Relaxed structures from a DFT study of Si(NCO)4 adsorbed on hydroxylated α-Al2O3(0001), with 15.3 bridging OH per nm²

They can include metastable forms and reference structures, such as a clean host or a free molecule. Learned potentials proposed many of the starting structures, and made any amorphous part.

The free adsorbate (4 C, 4 N, 4 O and 1 Si atoms), relaxed in r2SCAN+rVV10:
13
pbc="F F F"
Si -0.096 -0.072 0.019
O 3.615 1.24 0.292
C 2.601 0.683 0.175
N 1.586 0.053 0.043
O -2.466 3.089 0.062
C -1.652 2.263 0.144
N -0.773 1.452 0.259
O -0.389 -2.423 3.189
C -0.471 -1.77 2.231
N -0.613 -1.112 1.237
O -0.31 -1.567 -3.635
C -0.427 -1.137 -2.561
N -0.607 -0.699 -1.457

A slab (49 Al, 4 C, 21 H, 4 N, 88 O and 1 Si atoms), relaxed in r2SCAN+rVV10 with the first 35 atoms held:
167
Lattice="12.5758 0 0 -6.2879 10.891 0 0 0 28" pbc="T T F"
Al 0.001 0 5
Al 8.085 1.556 5
Al 3.594 3.112 5
Al -0.897 4.668 5
Al 7.187 6.224 5
Al 2.696 7.78 5
Al -1.796 9.335 5
O 11.002 0.59 5.137
O 1.299 1.069 5.137
O 3.871 1.453 5.137
O 6.511 2.146 5.137
O 9.383 2.625 5.137
O -0.621 3.009 5.137
O 2.019 3.702 5.137
O 4.892 4.181 5.137
O 7.464 4.565 5.137
O -2.472 5.258 5.137
O 0.401 5.737 5.137
O 2.972 6.121 5.137
O 5.612 6.814 5.137
O -4.091 7.293 5.137
O -1.519 7.677 5.137
O 1.121 8.369 5.137
O 3.994 8.848 5.137
O 6.565 9.233 5.137
O -3.37 9.925 5.137
O -0.498 10.404 5.137
O 2.074 10.789 5.137
Al 5.391 1.038 6.002
Al 0.899 2.594 6.002
Al 8.984 4.149 6.002
Al 4.492 5.705 6.002
Al 0.001 7.261 6.002
Al -4.49 8.817 6.002
Al 3.594 10.373 6.002
Al 2.696 0.519 6.281
Al 10.779 2.075 6.281
Al 6.289 3.631 6.281
Al 1.797 5.187 6.281
Al -2.694 6.742 6.281
Al 5.39 8.298 6.281
Al 0.899 9.854 6.281
O 4.274 0.065 7.282
O 6.788 0.559 7.278
O 9.598 0.932 7.279
O -0.217 1.621 7.28
O 2.297 2.115 7.278
O 5.106 2.489 7.279
O 7.868 3.177 7.279
O 10.382 3.67 7.277
O 0.615 4.044 7.28
O 3.376 4.733 7.282
O 5.889 5.227 7.278
O 8.699 5.601 7.278
O -1.114 6.288 7.28
O 1.4 6.782 7.279
O 4.208 7.156 7.28
O 6.97 7.845 7.281
O -3.092 8.338 7.279
O -0.283 8.711 7.279
O 2.479 9.4 7.28
O 4.993 9.894 7.279
O -4.774 10.267 7.28
Al 0.001 -0.001 8.149
Al 7.187 6.221 8.149
Al 8.085 1.555 8.152
Al 3.595 3.11 8.152
Al -0.898 4.666 8.152
Al 2.696 7.778 8.151
Al -1.794 9.333 8.152
Al 5.388 1.037 8.611
Al 0.895 2.595 8.611
Al 8.98 4.148 8.611
Al 4.489 5.705 8.613
Al -0.001 7.26 8.612
Al -4.494 8.816 8.61
Al 3.589 10.374 8.612
O 8.358 0.119 9.464
O 11.184 0.476 9.472
O 1.113 0.964 9.462
O 3.869 1.675 9.464
O 6.692 2.033 9.466
O 9.195 2.518 9.462
O -0.624 3.23 9.466
O 2.202 3.588 9.471
O 4.704 4.075 9.467
O 7.458 4.788 9.458
O -2.286 5.145 9.463
O 0.215 5.63 9.468
O 2.973 6.345 9.467
O 5.795 6.703 9.47
O 8.299 7.189 9.467
O -1.523 7.897 9.463
O 1.306 8.257 9.467
O 3.808 8.745 9.467
O 6.565 9.455 9.465
O -3.188 9.807 9.474
O -0.687 10.297 9.465
Al 2.698 0.517 10.38
Al 10.775 2.072 10.393
Al 6.29 3.628 10.391
Al 1.799 5.185 10.389
Al -2.694 6.737 10.383
Al 5.389 8.297 10.386
Al 0.898 9.851 10.393
Al 12.558 0.02 10.717
Al 8.06 1.573 10.722
Al 3.571 3.132 10.725
Al -0.92 4.681 10.724
Al 7.166 6.238 10.718
Al 2.672 7.801 10.721
Al -1.816 9.349 10.724
O 8.711 5.764 11.55
O 6.93 0.444 11.606
H 4.829 0.595 11.643
O 9.598 1.104 11.575
O -0.414 1.543 11.621
O 2.447 1.995 11.612
H 0.332 2.167 11.634
O 5.111 2.656 11.572
O 7.66 3.096 11.623
O -2.054 3.557 11.6
H 8.412 3.711 11.644
O 0.622 4.208 11.57
O 3.17 4.653 11.632
O 6.039 5.113 11.606
O -1.315 6.207 11.628
O 1.548 6.667 11.61
H -0.554 6.814 11.642
O 4.213 7.333 11.581
O 6.773 7.766 11.626
O -2.923 8.214 11.643
H 7.525 8.383 11.633
O -0.273 8.877 11.56
O 2.274 9.322 11.629
O 5.154 9.778 11.623
O -4.764 10.434 11.566
O -2.217 10.876 11.629
H 3.926 5.265 11.657
H 3.018 9.946 11.654
H 7.301 0.164 12.446
H 2.845 1.713 12.439
H 1.941 6.386 12.439
H -2.445 7.857 12.398
H 5.577 9.478 12.432
H -4.591 10.763 12.449
H 9.73 1.402 12.476
H 5.287 2.921 12.474
H -1.734 3.292 12.466
H 0.781 4.473 12.476
H 6.418 4.861 12.451
H 8.863 5.954 12.475
H 4.34 7.653 12.474
H -0.134 9.112 12.477
O 10.796 1.778 14.286
O 7.286 6.233 14.272
O -1.458 9.525 14.302
C 11.696 1.041 14.38
C -2.553 9.9 14.405
N 0.054 0.303 14.499
C 7.069 7.359 14.469
N -3.672 10.329 14.536
N 6.79 8.504 14.714
Si -5.218 10.03 15.156
N -5.208 10.123 16.841
C -4.985 10.69 17.877
O 1.498 0.297 18.909

A slab (49 Al, 4 C, 21 H, 4 N, 88 O and 1 Si atoms), relaxed in r2SCAN+rVV10 with the first 35 atoms held:
167
Lattice="12.5758 0 0 -6.2879 10.891 0 0 0 28" pbc="T T F"
Al 0.001 0 5
Al 8.085 1.556 5
Al 3.594 3.112 5
Al -0.897 4.668 5
Al 7.187 6.224 5
Al 2.696 7.78 5
Al -1.796 9.335 5
O 11.002 0.59 5.137
O 1.299 1.069 5.137
O 3.871 1.453 5.137
O 6.511 2.146 5.137
O 9.383 2.625 5.137
O -0.621 3.009 5.137
O 2.019 3.702 5.137
O 4.892 4.181 5.137
O 7.464 4.565 5.137
O -2.472 5.258 5.137
O 0.401 5.737 5.137
O 2.972 6.121 5.137
O 5.612 6.814 5.137
O -4.091 7.293 5.137
O -1.519 7.677 5.137
O 1.121 8.369 5.137
O 3.994 8.848 5.137
O 6.565 9.233 5.137
O -3.37 9.925 5.137
O -0.498 10.404 5.137
O 2.074 10.789 5.137
Al 5.391 1.038 6.002
Al 0.899 2.594 6.002
Al 8.984 4.149 6.002
Al 4.492 5.705 6.002
Al 0.001 7.261 6.002
Al -4.49 8.817 6.002
Al 3.594 10.373 6.002
Al 2.696 0.519 6.281
Al 10.78 2.075 6.281
Al 6.289 3.631 6.281
Al 1.798 5.187 6.281
Al -2.695 6.743 6.281
Al 5.39 8.298 6.281
Al 0.899 9.854 6.281
O 4.276 0.066 7.28
O 6.79 0.559 7.279
O 9.598 0.933 7.279
O -0.216 1.621 7.281
O 2.297 2.115 7.278
O 5.107 2.488 7.279
O 7.869 3.177 7.281
O 10.382 3.671 7.278
O 0.615 4.044 7.28
O 3.376 4.732 7.281
O 5.89 5.226 7.278
O 8.7 5.6 7.279
O -1.115 6.289 7.28
O 1.399 6.783 7.278
O 4.207 7.156 7.279
O 6.97 7.845 7.279
O -3.092 8.338 7.277
O -0.284 8.712 7.28
O 2.478 9.401 7.281
O 4.991 9.895 7.278
O -4.775 10.269 7.278
Al -0.897 4.667 8.149
Al -6.287 10.889 8.149
Al 8.086 1.555 8.151
Al 3.596 3.11 8.151
Al 7.187 6.223 8.152
Al 2.697 7.778 8.152
Al -1.796 9.334 8.152
Al 5.389 1.037 8.612
Al 0.896 2.593 8.61
Al 8.979 4.152 8.613
Al 4.49 5.705 8.611
Al -0.004 7.264 8.611
Al -4.494 8.816 8.611
Al 3.591 10.373 8.613
O 8.363 0.122 9.467
O 11.184 0.48 9.469
O 1.113 0.966 9.466
O 3.867 1.674 9.463
O 6.695 2.034 9.467
O 9.198 2.523 9.467
O -0.622 3.232 9.465
O 2.202 3.584 9.473
O 4.703 4.074 9.465
O 7.46 4.787 9.464
O -2.29 5.144 9.473
O 0.215 5.633 9.461
O 2.971 6.344 9.464
O 5.794 6.701 9.467
O 8.297 7.186 9.462
O -1.522 7.899 9.465
O 1.304 8.257 9.47
O 3.806 8.743 9.467
O 6.56 9.456 9.458
O -3.184 9.813 9.463
O -0.683 10.299 9.467
Al 2.696 0.514 10.383
Al 10.779 2.075 10.386
Al 6.288 3.629 10.393
Al 1.8 5.185 10.378
Al -2.699 6.74 10.394
Al 5.392 8.296 10.391
Al 0.9 9.853 10.389
Al 12.556 0.016 10.718
Al 8.062 1.579 10.721
Al 3.574 3.127 10.723
Al -0.916 4.688 10.718
Al 7.163 6.241 10.722
Al 2.673 7.8 10.724
Al -1.819 9.35 10.723
O 6.938 0.444 11.609
H 4.836 0.591 11.642
O 9.603 1.11 11.58
O -0.412 1.544 11.623
O 2.467 1.993 11.643
H 0.338 2.163 11.628
O 5.116 2.655 11.562
O 7.663 3.099 11.629
O -2.03 3.556 11.625
O 0.627 4.211 11.565
O 3.173 4.655 11.625
O 6.032 5.112 11.605
H 3.932 5.265 11.64
O 8.701 5.772 11.576
O -1.312 6.212 11.621
O 1.548 6.664 11.611
H -0.566 6.836 11.633
O 4.213 7.324 11.572
O 6.762 7.764 11.623
O -2.953 8.226 11.598
H 7.515 8.379 11.644
O -0.277 8.877 11.571
O 2.272 9.321 11.632
O 5.142 9.782 11.607
O -4.763 10.433 11.551
O -2.213 10.876 11.628
H 8.408 3.724 11.655
H 3.027 9.933 11.657
H 7.331 0.164 12.439
H 2.943 1.635 12.399
H -1.603 3.254 12.432
H 0.81 4.539 12.445
H 6.399 4.835 12.448
H 1.941 6.383 12.441
H 9.73 1.431 12.473
H 5.255 2.898 12.477
H 8.833 6.071 12.477
H 4.387 7.592 12.474
H -2.639 7.964 12.467
H -0.118 9.143 12.476
H 5.523 9.529 12.451
H -4.615 10.629 12.475
O 0.135 0.093 14.27
O 3.983 3.438 14.308
O -2.662 6.511 14.281
C -0.078 1.223 14.443
C 2.881 3.795 14.4
C -1.752 5.789 14.391
N 1.754 4.207 14.521
N -0.808 5.069 14.536
N -0.352 2.375 14.659
Si 0.214 3.888 15.147
N 0.248 3.93 16.833
C 0.321 4.489 17.894
O 0.387 4.977 18.948

A slab (49 Al, 4 C, 21 H, 4 N, 88 O and 1 Si atoms), relaxed in r2SCAN+rVV10 with the first 35 atoms held:
167
Lattice="12.5758 0 0 -6.2879 10.891 0 0 0 28" pbc="T T F"
Al 0.001 0 5
Al 8.085 1.556 5
Al 3.594 3.112 5
Al -0.897 4.668 5
Al 7.187 6.224 5
Al 2.696 7.78 5
Al -1.796 9.335 5
O 11.002 0.59 5.137
O 1.299 1.069 5.137
O 3.871 1.453 5.137
O 6.511 2.146 5.137
O 9.383 2.625 5.137
O -0.621 3.009 5.137
O 2.019 3.702 5.137
O 4.892 4.181 5.137
O 7.464 4.565 5.137
O -2.472 5.258 5.137
O 0.401 5.737 5.137
O 2.972 6.121 5.137
O 5.612 6.814 5.137
O -4.091 7.293 5.137
O -1.519 7.677 5.137
O 1.121 8.369 5.137
O 3.994 8.848 5.137
O 6.565 9.233 5.137
O -3.37 9.925 5.137
O -0.498 10.404 5.137
O 2.074 10.789 5.137
Al 5.391 1.038 6.002
Al 0.899 2.594 6.002
Al 8.984 4.149 6.002
Al 4.492 5.705 6.002
Al 0.001 7.261 6.002
Al -4.49 8.817 6.002
Al 3.594 10.373 6.002
Al 2.695 0.52 6.281
Al 10.781 2.075 6.281
Al 6.288 3.633 6.281
Al 1.798 5.187 6.282
Al -2.694 6.742 6.28
Al 5.39 8.299 6.282
Al 0.899 9.853 6.28
O 4.276 0.065 7.28
O 6.788 0.56 7.281
O 9.596 0.932 7.279
O -0.215 1.62 7.282
O 2.301 2.113 7.28
O 5.106 2.488 7.28
O 7.867 3.178 7.279
O 10.383 3.67 7.276
O 0.617 4.043 7.278
O 3.377 4.735 7.28
O 5.89 5.229 7.277
O 8.7 5.601 7.278
O -1.113 6.287 7.28
O 1.399 6.784 7.277
O 4.207 7.159 7.279
O 6.971 7.845 7.281
O -3.092 8.337 7.276
O -0.285 8.713 7.279
O 2.477 9.403 7.282
O 4.991 9.895 7.279
O -4.775 10.268 7.279
Al 8.085 1.559 8.144
Al -1.798 9.333 8.144
Al 3.594 3.115 8.155
Al -0.894 4.663 8.152
Al 7.187 6.223 8.155
Al 2.696 7.779 8.153
Al -6.287 10.889 8.154
Al 5.388 1.041 8.607
Al 0.902 2.592 8.615
Al 8.983 4.153 8.608
Al 4.489 5.711 8.614
Al -0.001 7.254 8.61
Al -4.498 8.815 8.612
Al 3.591 10.376 8.613
O 8.35 0.126 9.47
O 11.185 0.479 9.47
O 1.117 0.962 9.471
O 3.878 1.663 9.474
O 6.689 2.041 9.476
O 9.204 2.517 9.453
O -0.618 3.228 9.464
O 2.212 3.58 9.471
O 4.708 4.075 9.459
O 7.466 4.798 9.457
O -2.284 5.139 9.464
O 0.22 5.626 9.463
O 2.97 6.351 9.464
O 5.796 6.71 9.467
O 8.301 7.188 9.468
O -1.524 7.89 9.46
O 1.302 8.261 9.461
O 3.8 8.751 9.472
O 6.561 9.457 9.463
O -3.187 9.807 9.463
O -0.692 10.3 9.47
Al 2.698 0.513 10.389
Al 10.786 2.07 10.395
Al 6.293 3.666 10.392
Al 1.809 5.18 10.392
Al -2.693 6.72 10.388
Al 5.387 8.302 10.393
Al 0.889 9.854 10.366
Al 12.56 0.022 10.729
Al 8.081 1.595 10.701
Al 3.606 3.118 10.73
Al -0.906 4.676 10.723
Al 7.168 6.257 10.733
Al 2.664 7.809 10.729
Al -1.836 9.311 10.709
O -0.276 8.896 11.549
O 6.883 0.512 11.624
O 9.592 1.099 11.571
O -0.422 1.541 11.629
O 2.483 1.992 11.622
O 5.146 2.777 11.646
O 7.689 3.121 11.594
O -2.049 3.554 11.596
H 8.44 3.739 11.611
O 0.632 4.211 11.576
O 3.191 4.657 11.6
O 6.021 5.144 11.579
H 3.951 5.264 11.619
O 8.708 5.756 11.566
O -1.315 6.199 11.623
O 1.534 6.676 11.597
H -0.551 6.8 11.634
O 4.203 7.343 11.576
O 6.763 7.777 11.63
O -2.954 8.197 11.605
H 7.511 8.398 11.648
O 2.243 9.351 11.622
O 5.139 9.787 11.609
O -4.759 10.433 11.561
O -2.228 10.821 11.644
H 4.905 0.395 11.656
H 0.319 2.169 11.664
H 2.999 9.964 11.65
H 5.568 1.931 11.825
H 7.275 0.19 12.441
H 2.895 1.721 12.445
H 6.247 4.793 12.443
H 5.513 9.513 12.45
H 9.725 1.385 12.477
H -1.723 3.292 12.46
H 0.782 4.489 12.481
H 8.874 5.998 12.476
H 1.843 6.409 12.466
H 4.376 7.588 12.485
H -2.591 7.937 12.455
H -0.063 9.018 12.473
H -4.575 10.597 12.486
O 1.977 5.155 14.249
O 8.857 2.434 14.252
N 4.543 1.254 14.421
C 7.738 2.741 14.36
C 2.975 4.558 14.366
C 3.754 0.346 14.462
N 6.605 3.109 14.511
N 4.016 3.995 14.53
O -3.278 10.342 14.478
Si 5.04 2.759 15.022
N 5.003 2.714 16.714
C 5.263 2.262 17.794
O 5.485 1.864 18.866

A slab (49 Al, 4 C, 21 H, 4 N, 88 O and 1 Si atoms), relaxed in r2SCAN+rVV10 with the first 35 atoms held:
167
Lattice="12.5758 0 0 -6.2879 10.891 0 0 0 28" pbc="T T F"
Al 0.001 0 5
Al 8.085 1.556 5
Al 3.594 3.112 5
Al -0.897 4.668 5
Al 7.187 6.224 5
Al 2.696 7.78 5
Al -1.796 9.335 5
O 11.002 0.59 5.137
O 1.299 1.069 5.137
O 3.871 1.453 5.137
O 6.511 2.146 5.137
O 9.383 2.625 5.137
O -0.621 3.009 5.137
O 2.019 3.702 5.137
O 4.892 4.181 5.137
O 7.464 4.565 5.137
O -2.472 5.258 5.137
O 0.401 5.737 5.137
O 2.972 6.121 5.137
O 5.612 6.814 5.137
O -4.091 7.293 5.137
O -1.519 7.677 5.137
O 1.121 8.369 5.137
O 3.994 8.848 5.137
O 6.565 9.233 5.137
O -3.37 9.925 5.137
O -0.498 10.404 5.137
O 2.074 10.789 5.137
Al 5.391 1.038 6.002
Al 0.899 2.594 6.002
Al 8.984 4.149 6.002
Al 4.492 5.705 6.002
Al 0.001 7.261 6.002
Al -4.49 8.817 6.002
Al 3.594 10.373 6.002
Al 2.695 0.519 6.281
Al 10.78 2.075 6.281
Al 6.289 3.631 6.28
Al 1.797 5.187 6.281
Al -2.694 6.742 6.281
Al 5.39 8.299 6.282
Al 0.899 9.854 6.28
O 4.275 0.066 7.282
O 6.788 0.559 7.277
O 9.598 0.932 7.277
O -0.215 1.621 7.28
O 2.298 2.115 7.279
O 5.106 2.489 7.279
O 7.868 3.177 7.28
O 10.382 3.671 7.277
O 0.616 4.044 7.279
O 3.376 4.734 7.282
O 5.89 5.228 7.279
O 8.7 5.601 7.278
O -1.115 6.289 7.28
O 1.4 6.782 7.278
O 4.208 7.156 7.281
O 6.969 7.844 7.282
O -3.093 8.338 7.279
O -0.284 8.712 7.278
O 2.48 9.401 7.279
O 4.993 9.894 7.278
O -4.775 10.268 7.28
Al 8.087 1.554 8.147
Al 0.001 -0.001 8.152
Al 3.594 3.111 8.151
Al -0.896 4.666 8.152
Al 7.189 6.222 8.15
Al 2.696 7.78 8.15
Al -1.795 9.333 8.151
Al 5.386 1.038 8.61
Al 0.896 2.595 8.614
Al 8.983 4.149 8.609
Al 4.487 5.708 8.612
Al -0.002 7.26 8.611
Al -4.495 8.818 8.613
Al 3.593 10.373 8.612
O 8.358 0.119 9.46
O 11.188 0.478 9.465
O 1.114 0.965 9.467
O 3.87 1.678 9.465
O 6.694 2.032 9.467
O 9.198 2.518 9.461
O -0.624 3.231 9.464
O 2.204 3.59 9.473
O 4.706 4.077 9.464
O 7.463 4.789 9.459
O -2.29 5.144 9.468
O 0.212 5.629 9.462
O 2.972 6.344 9.471
O 5.789 6.701 9.479
O 8.298 7.187 9.466
O -1.52 7.901 9.464
O 1.304 8.261 9.462
O 3.808 8.743 9.466
O 6.563 9.455 9.466
O -3.187 9.813 9.47
O -0.685 10.301 9.467
Al 2.696 0.52 10.389
Al 10.782 2.071 10.39
Al 6.29 3.628 10.376
Al 1.793 5.184 10.395
Al -2.692 6.74 10.386
Al 5.39 8.299 10.398
Al 0.898 9.852 10.386
Al 12.555 0.02 10.724
Al 8.068 1.57 10.714
Al 3.576 3.133 10.722
Al -0.92 4.685 10.725
Al 7.165 6.243 10.72
Al 2.669 7.796 10.717
Al -1.82 9.356 10.723
O 6.949 0.446 11.621
O 9.606 1.097 11.56
O -0.421 1.542 11.627
O 2.456 2.003 11.62
O 5.118 2.659 11.57
O 7.679 3.103 11.608
O -2.049 3.554 11.61
H 8.44 3.71 11.612
O 0.62 4.214 11.572
O 3.178 4.658 11.63
O 6.051 5.103 11.614
H 3.925 5.281 11.648
O 8.706 5.766 11.57
O -1.321 6.21 11.625
O 1.525 6.675 11.583
H -0.563 6.818 11.641
O 4.199 7.343 11.609
O 6.768 7.759 11.63
O -2.941 8.221 11.614
O -0.278 8.886 11.571
O 2.273 9.321 11.625
O 5.142 9.781 11.607
H 3.023 9.94 11.64
O -4.766 10.436 11.569
O -2.217 10.879 11.63
H 4.825 0.602 11.652
H 0.329 2.16 11.654
H 7.514 8.382 11.653
H 7.377 0.15 12.429
H 2.869 1.698 12.432
H -1.665 3.264 12.441
H 6.502 4.787 12.402
H -2.529 7.929 12.431
H 9.746 1.332 12.477
H 5.273 2.948 12.471
H 0.779 4.473 12.481
H 8.867 6.04 12.473
H 1.805 6.426 12.465
H 4.278 7.785 12.457
H -0.116 9.16 12.473
H 5.498 9.532 12.464
H -4.611 10.691 12.478
O 8.27 1.879 14.292
C 7.421 2.671 14.341
O 1.796 5.122 14.292
N 6.516 3.461 14.402
O 5.646 8.441 14.369
C 2.897 4.794 14.494
C 5.894 7.314 14.526
N 6.188 6.164 14.716
N 4.004 4.415 14.756
Si 5.617 4.645 15.19
N 5.797 4.514 16.863
C 5.493 4.048 17.928
O 5.241 3.633 18.985

The free adsorbate (4 C, 4 N, 4 O and 1 Si atoms), relaxed in r2SCAN+rVV10:
13
pbc="F F F"
Si -0.011 0.005 -0.002
O 0.291 1.446 3.658
C 0.149 0.86 2.664
N -0.015 0.202 1.672
O 3.855 -0.14 -0.773
C 2.71 0.036 -0.682
N 1.53 0.262 -0.634
O -3.141 2.098 -1.173
C -2.117 1.599 -0.94
N -1.031 1.126 -0.74
O -0.953 -3.428 -1.703
C -0.736 -2.497 -1.041
N -0.532 -1.568 -0.307
